Relaxed structures from a DFT study of N2H4 adsorbed on Mo(110) precovered with 8.0 O per nm²

They can include metastable forms and reference structures, such as a clean host or a free molecule. Learned potentials proposed many of the starting structures, and made any amorphous part.

A slab (H4Mo64N2O9), relaxed in rev-vdW-DF2 with the first 32 atoms held:
79
Lattice="10.9074 0 0 -3.6358 10.2836 0 0 0 22.5" pbc="T T F"
Mo 0 0 6
Mo 2.727 0 6
Mo 5.454 0 6
Mo 8.181 0 6
Mo -0.909 2.571 6
Mo 1.818 2.571 6
Mo 4.545 2.571 6
Mo 7.272 2.571 6
Mo -1.818 5.142 6
Mo 0.909 5.142 6
Mo 3.636 5.142 6
Mo 6.363 5.142 6
Mo -2.727 7.713 6
Mo 0 7.713 6
Mo 2.727 7.713 6
Mo 5.454 7.713 6
Mo 0.909 1.285 8.226
Mo 3.636 1.285 8.226
Mo 6.363 1.285 8.226
Mo 9.089 1.285 8.226
Mo 0 3.856 8.226
Mo 2.727 3.856 8.226
Mo 5.454 3.856 8.226
Mo 8.181 3.856 8.226
Mo -0.909 6.427 8.226
Mo 1.818 6.427 8.226
Mo 4.545 6.427 8.226
Mo 7.272 6.427 8.226
Mo -1.818 8.998 8.226
Mo 0.909 8.998 8.226
Mo 3.636 8.998 8.226
Mo 6.363 8.998 8.226
Mo 8.194 0.005 10.427
Mo 10.883 0.019 10.393
Mo 3.614 5.152 10.448
Mo -2.735 7.737 10.443
Mo -0.92 10.273 10.433
Mo 1.826 10.274 10.437
Mo 9.996 2.55 10.475
Mo 1.8 2.561 10.499
Mo 4.516 2.562 10.483
Mo 7.261 2.574 10.515
Mo -1.816 5.145 10.461
Mo 0.894 5.117 10.486
Mo 6.351 5.176 10.496
Mo 0.013 7.7 10.507
Mo 2.75 7.72 10.482
Mo 5.452 7.735 10.477
Mo 1.844 6.373 12.631
Mo 6.337 8.991 12.645
Mo -1.925 9.065 12.56
Mo 0.999 1.29 12.671
Mo 3.751 1.277 12.671
Mo 6.477 1.255 12.71
Mo 9.185 1.252 12.681
Mo 5.292 3.943 12.655
Mo 8.174 3.884 12.685
Mo 7.261 6.393 12.687
Mo -1.02 6.493 12.712
Mo 0.821 9.057 12.7
Mo 3.52 9.054 12.664
Mo -0.134 3.933 12.772
Mo 2.76 3.92 12.787
Mo 4.443 6.345 12.786
O -0.634 8.176 13.831
O 2.376 2.205 13.873
O 5.127 2.24 13.866
O 7.85 2.237 13.851
O -0.347 2.251 13.866
O 6.796 4.773 13.874
O 0.394 5.548 13.897
O 5.832 7.456 13.852
O 2.222 8.064 13.858
N 3 4.657 14.967
N 3.954 5.771 14.979
H 2.081 4.999 15.289
H 4.845 5.45 15.386
H 3.31 3.898 15.591
H 3.595 6.549 15.551

A slab (H4Mo64N2O9), relaxed in rev-vdW-DF2 with the first 32 atoms held:
79
Lattice="10.9074 0 0 -3.6358 10.2836 0 0 0 22.5" pbc="T T F"
Mo 0 0 6
Mo 2.727 0 6
Mo 5.454 0 6
Mo 8.181 0 6
Mo -0.909 2.571 6
Mo 1.818 2.571 6
Mo 4.545 2.571 6
Mo 7.272 2.571 6
Mo -1.818 5.142 6
Mo 0.909 5.142 6
Mo 3.636 5.142 6
Mo 6.363 5.142 6
Mo -2.727 7.713 6
Mo 0 7.713 6
Mo 2.727 7.713 6
Mo 5.454 7.713 6
Mo 0.909 1.285 8.226
Mo 3.636 1.285 8.226
Mo 6.363 1.285 8.226
Mo 9.089 1.285 8.226
Mo 0 3.856 8.226
Mo 2.727 3.856 8.226
Mo 5.454 3.856 8.226
Mo 8.181 3.856 8.226
Mo -0.909 6.427 8.226
Mo 1.818 6.427 8.226
Mo 4.545 6.427 8.226
Mo 7.272 6.427 8.226
Mo -1.818 8.998 8.226
Mo 0.909 8.998 8.226
Mo 3.636 8.998 8.226
Mo 6.363 8.998 8.226
Mo 2.702 0.006 10.404
Mo 5.443 0.002 10.423
Mo 6.353 5.14 10.426
Mo -3.623 10.266 10.436
Mo 4.549 10.282 10.435
Mo 1.826 2.551 10.472
Mo 4.53 2.568 10.496
Mo 7.26 2.563 10.489
Mo 9.998 2.566 10.513
Mo 0.908 5.144 10.458
Mo 3.622 5.137 10.492
Mo 9.083 5.143 10.492
Mo -2.717 7.72 10.499
Mo -0.023 7.729 10.452
Mo 2.742 7.708 10.5
Mo 5.463 7.715 10.485
Mo 0.852 9.1 12.516
Mo 7.204 6.417 12.638
Mo 1.035 1.231 12.68
Mo 3.749 1.307 12.67
Mo 6.503 1.282 12.68
Mo 9.21 1.261 12.688
Mo 0.019 3.874 12.68
Mo 5.5 3.895 12.67
Mo 8.076 3.965 12.713
Mo 4.594 6.334 12.695
Mo 1.715 6.52 12.704
Mo 6.274 9.043 12.693
Mo 3.561 9.058 12.674
Mo 2.613 3.927 12.806
Mo -0.804 6.37 12.769
Mo -1.85 9.064 12.778
O -0.292 2.215 13.837
O 5.122 2.319 13.835
O 4.888 8.075 13.834
O 2.071 8.188 13.85
O 2.394 2.248 13.877
O 7.86 2.233 13.858
O -1.343 4.727 13.911
O 3.087 5.544 13.89
O 7.612 7.952 13.857
N -1.02 7.161 14.92
N -0.99 8.615 14.903
H -0.015 8.908 15.061
H -1.976 6.882 15.176
H -0.36 6.771 15.605
H -1.571 9.006 15.66

A slab (H4Mo64N2O9), relaxed in rev-vdW-DF2 with the first 32 atoms held:
79
Lattice="10.9074 0 0 -3.6358 10.2836 0 0 0 22.5" pbc="T T F"
Mo 0 0 6
Mo 2.727 0 6
Mo 5.454 0 6
Mo 8.181 0 6
Mo -0.909 2.571 6
Mo 1.818 2.571 6
Mo 4.545 2.571 6
Mo 7.272 2.571 6
Mo -1.818 5.142 6
Mo 0.909 5.142 6
Mo 3.636 5.142 6
Mo 6.363 5.142 6
Mo -2.727 7.713 6
Mo 0 7.713 6
Mo 2.727 7.713 6
Mo 5.454 7.713 6
Mo 0.909 1.285 8.226
Mo 3.636 1.285 8.226
Mo 6.363 1.285 8.226
Mo 9.089 1.285 8.226
Mo 0 3.856 8.226
Mo 2.727 3.856 8.226
Mo 5.454 3.856 8.226
Mo 8.181 3.856 8.226
Mo -0.909 6.427 8.226
Mo 1.818 6.427 8.226
Mo 4.545 6.427 8.226
Mo 7.272 6.427 8.226
Mo -1.818 8.998 8.226
Mo 0.909 8.998 8.226
Mo 3.636 8.998 8.226
Mo 6.363 8.998 8.226
Mo 0.011 0.002 10.428
Mo 2.699 0.011 10.397
Mo 6.333 5.137 10.446
Mo -0.011 7.736 10.441
Mo 1.806 10.276 10.427
Mo 4.555 10.275 10.434
Mo 1.817 2.55 10.471
Mo 4.528 2.563 10.513
Mo 7.244 2.568 10.493
Mo 9.994 2.577 10.512
Mo 0.914 5.147 10.459
Mo 3.63 5.12 10.498
Mo -1.824 5.164 10.498
Mo -2.733 7.729 10.474
Mo 2.739 7.703 10.507
Mo 5.463 7.724 10.483
Mo -1.838 9.011 12.65
Mo 0.799 9.063 12.56
Mo 1.009 1.256 12.681
Mo 3.728 1.292 12.665
Mo 6.475 1.277 12.658
Mo 9.209 1.263 12.706
Mo -0.004 3.892 12.678
Mo 7.996 3.96 12.691
Mo -0.901 6.393 12.697
Mo 4.601 6.381 12.664
Mo 7.222 6.42 12.659
Mo 1.704 6.505 12.704
Mo 3.546 9.06 12.692
Mo 6.247 9.078 12.681
Mo 2.607 3.941 12.763
Mo 5.513 3.942 12.898
O -0.327 2.249 13.844
O -2.434 7.446 13.819
O 4.944 8.084 13.849
O 2.097 8.184 13.826
O 5.108 2.158 13.884
O 7.853 2.219 13.871
O 2.387 2.264 13.859
O -1.372 4.784 13.862
O 3.098 5.556 13.873
N 5.333 4.415 15.133
H 5.006 5.35 15.399
H 4.61 3.765 15.471
H 6.853 3.211 15.634
H 7.24 4.793 15.633
N 6.515 4.133 15.944

A slab (H4Mo64N2O9), relaxed in rev-vdW-DF2 with the first 32 atoms held:
79
Lattice="10.9074 0 0 -3.6358 10.2836 0 0 0 22.5" pbc="T T F"
Mo 0 0 6
Mo 2.727 0 6
Mo 5.454 0 6
Mo 8.181 0 6
Mo -0.909 2.571 6
Mo 1.818 2.571 6
Mo 4.545 2.571 6
Mo 7.272 2.571 6
Mo -1.818 5.142 6
Mo 0.909 5.142 6
Mo 3.636 5.142 6
Mo 6.363 5.142 6
Mo -2.727 7.713 6
Mo 0 7.713 6
Mo 2.727 7.713 6
Mo 5.454 7.713 6
Mo 0.909 1.285 8.226
Mo 3.636 1.285 8.226
Mo 6.363 1.285 8.226
Mo 9.089 1.285 8.226
Mo 0 3.856 8.226
Mo 2.727 3.856 8.226
Mo 5.454 3.856 8.226
Mo 8.181 3.856 8.226
Mo -0.909 6.427 8.226
Mo 1.818 6.427 8.226
Mo 4.545 6.427 8.226
Mo 7.272 6.427 8.226
Mo -1.818 8.998 8.226
Mo 0.909 8.998 8.226
Mo 3.636 8.998 8.226
Mo 6.363 8.998 8.226
Mo 0.015 0.005 10.422
Mo 2.717 0.027 10.39
Mo 6.363 5.151 10.441
Mo -0.008 7.736 10.436
Mo 1.811 10.272 10.436
Mo 4.551 10.268 10.436
Mo 1.821 2.557 10.483
Mo 4.533 2.565 10.466
Mo 7.268 2.562 10.497
Mo 9.966 2.58 10.531
Mo 0.905 5.139 10.463
Mo 3.605 5.13 10.474
Mo 9.069 5.167 10.528
Mo -2.725 7.739 10.466
Mo 2.733 7.702 10.515
Mo 5.472 7.714 10.489
Mo 5.389 3.844 12.558
Mo -1.832 9 12.62
Mo 0.808 9.069 12.564
Mo 0.992 1.24 12.677
Mo 9.205 1.225 12.7
Mo 3.711 1.283 12.669
Mo 6.476 1.266 12.672
Mo -0.005 3.876 12.682
Mo 4.553 6.316 12.667
Mo -0.922 6.386 12.68
Mo 7.16 6.357 12.734
Mo 1.693 6.506 12.704
Mo 3.563 9.034 12.7
Mo 6.248 9.048 12.679
Mo 2.565 3.914 12.848
Mo 8.032 3.899 12.835
O 5.119 2.3 13.829
O -2.335 7.483 13.824
O 2.096 8.177 13.834
O 7.869 2.101 13.926
O -0.328 2.208 13.856
O 2.365 2.232 13.884
O -1.281 4.797 13.934
O 3.079 5.546 13.898
O 4.966 8.035 13.856
N 7.215 4.364 14.927
N 6.974 5.792 14.957
H 6.361 3.838 15.161
H 7.808 6.269 15.335
H 6.151 6.04 15.519
H 7.962 4.093 15.582

A slab (Mo64O9), relaxed in rev-vdW-DF2 with the first 32 atoms held:
73
Lattice="10.9074 0 0 -3.6358 10.2836 0 0 0 22.5" pbc="T T F"
Mo 0 0 6
Mo 2.727 0 6
Mo 5.454 0 6
Mo 8.181 0 6
Mo -0.909 2.571 6
Mo 1.818 2.571 6
Mo 4.545 2.571 6
Mo 7.272 2.571 6
Mo -1.818 5.142 6
Mo 0.909 5.142 6
Mo 3.636 5.142 6
Mo 6.363 5.142 6
Mo -2.727 7.713 6
Mo 0 7.713 6
Mo 2.727 7.713 6
Mo 5.454 7.713 6
Mo 0.909 1.285 8.226
Mo 3.636 1.285 8.226
Mo 6.363 1.285 8.226
Mo 9.089 1.285 8.226
Mo 0 3.856 8.226
Mo 2.727 3.856 8.226
Mo 5.454 3.856 8.226
Mo 8.181 3.856 8.226
Mo -0.909 6.427 8.226
Mo 1.818 6.427 8.226
Mo 4.545 6.427 8.226
Mo 7.272 6.427 8.226
Mo -1.818 8.998 8.226
Mo 0.909 8.998 8.226
Mo 3.636 8.998 8.226
Mo 6.363 8.998 8.226
Mo 8.191 0 10.428
Mo 10.889 0.015 10.399
Mo 3.613 5.153 10.428
Mo 8.171 7.733 10.441
Mo -0.917 10.276 10.434
Mo 1.826 10.274 10.439
Mo 1.802 2.566 10.495
Mo 4.529 2.568 10.488
Mo 7.261 2.571 10.513
Mo 10.002 2.554 10.48
Mo -1.812 5.141 10.465
Mo 0.89 5.131 10.495
Mo 6.352 5.161 10.499
Mo 0.009 7.704 10.516
Mo 2.734 7.719 10.493
Mo 5.452 7.733 10.476
Mo 6.339 8.997 12.646
Mo -1.927 9.066 12.569
Mo 9.175 1.239 12.675
Mo 0.99 1.284 12.671
Mo 3.75 1.271 12.677
Mo 6.479 1.252 12.702
Mo 2.731 3.891 12.669
Mo 5.296 3.947 12.702
Mo 8.19 3.883 12.675
Mo 1.868 6.354 12.701
Mo 4.478 6.38 12.676
Mo 7.272 6.392 12.693
Mo -1.027 6.511 12.709
Mo 0.82 9.057 12.701
Mo 3.522 9.061 12.682
Mo -0.145 3.923 12.836
O 5.117 2.234 13.847
O 7.849 2.233 13.837
O 2.372 2.303 13.821
O 5.733 7.439 13.809
O 2.227 8.077 13.844
O -0.629 8.179 13.831
O -0.364 2.23 13.867
O 6.816 4.783 13.851
O 0.369 5.54 13.877
